Relaxed surfaces of CsSc10Te12 (P21/m)

Miller indices refer to the conventional cell with roughly a = 7.2 Å, b = 8.4 Å, c = 23.0 Å, beta = 84.0°. A slab's termination, or an adsorbate's site, needn't be the most stable one. Unless it was free, the lattice is the bulk crystal's, which may come from another functional.

A (001) slab (2 Cs, 20 Sc and 24 Te atoms), relaxed in r2SCAN:
46
Lattice="7.2566 0 0 0 8.3779 0 0 0 39.2496" pbc="T T F"
Cs 2.393 2.094 8.546
Te 7.251 6.283 11.12
Te 7.196 2.094 11.166
Te 3.631 4.22 11.17
Te 3.631 8.347 11.17
Sc 4.796 2.094 12.72
Sc 1.183 4.209 12.688
Sc 4.873 6.283 12.71
Sc 1.183 8.357 12.688
Te 6.035 0.003 14.527
Te 2.39 2.094 14.517
Te 6.035 4.186 14.527
Te 2.41 6.283 14.518
Sc 4.813 2.094 16.206
Sc 1.197 4.193 16.208
Sc 4.824 6.283 16.209
Sc 1.197 8.374 16.208
Te 7.241 2.094 17.924
Te 3.613 4.19 17.927
Te 7.242 6.283 17.927
Te 3.613 8.377 17.927
Sc 1.194 0 19.625
Sc 4.823 2.094 19.623
Sc 1.194 4.189 19.625
Sc 4.822 6.283 19.626
Te 6.032 0.001 21.323
Te 2.403 2.094 21.322
Te 6.032 4.188 21.323
Te 2.404 6.283 21.326
Sc 1.191 0.004 23.042
Sc 4.821 2.094 23.041
Sc 1.191 4.185 23.042
Sc 4.832 6.283 23.043
Te 7.235 2.094 24.731
Te 3.61 4.192 24.723
Te 7.255 6.283 24.733
Te 3.61 8.375 24.723
Sc 4.772 2.094 26.54
Sc 4.849 6.283 26.529
Sc 1.206 0.02 26.562
Sc 1.206 4.169 26.562
Te 6.014 0.031 28.08
Te 2.394 2.094 28.129
Te 6.014 4.158 28.08
Te 2.449 6.283 28.084
Cs 7.252 6.283 30.704

A (001) slab with Cs2 beyond the crystal's formula (4 Cs, 20 Sc and 24 Te atoms), relaxed in r2SCAN:
48
Lattice="7.2566 0 0 0 8.3779 0 0 0 39.3788" pbc="T T F"
Cs 5.002 6.283 8.477
Cs 2.263 2.094 8.552
Te 7.18 2.094 11.226
Te 3.617 4.202 11.22
Te 0.032 6.283 11.227
Te 3.617 8.364 11.22
Sc 1.184 0.013 12.794
Sc 4.804 2.094 12.812
Sc 1.184 4.176 12.794
Sc 4.853 6.283 12.821
Te 6.031 0.003 14.592
Te 2.398 2.094 14.588
Te 6.031 4.186 14.592
Te 2.407 6.283 14.58
Sc 4.818 2.094 16.269
Sc 1.195 4.194 16.266
Sc 4.822 6.283 16.264
Sc 1.195 8.373 16.266
Te 3.612 -0.001 17.989
Te 7.243 2.094 17.986
Te 3.612 4.19 17.989
Te 7.239 6.283 17.99
Sc 1.194 0 19.689
Sc 4.825 2.094 19.687
Sc 1.194 4.189 19.689
Sc 4.82 6.283 19.692
Te 6.033 0.001 21.39
Te 2.406 2.094 21.389
Te 6.033 4.188 21.39
Te 2.402 6.283 21.393
Sc 1.194 0.005 23.113
Sc 4.823 2.094 23.114
Sc 1.194 4.184 23.113
Sc 4.827 6.283 23.11
Te 7.238 2.094 24.799
Te 3.614 4.192 24.787
Te 7.247 6.283 24.791
Te 3.614 8.375 24.787
Sc 4.792 2.094 26.558
Sc 1.205 4.202 26.585
Sc 4.841 6.283 26.567
Sc 1.205 8.365 26.585
Te 6.028 0.014 28.159
Te 2.356 2.094 28.152
Te 6.028 4.175 28.159
Te 2.465 6.283 28.152
Cs 0.126 6.283 30.826
Cs 4.643 2.094 30.901
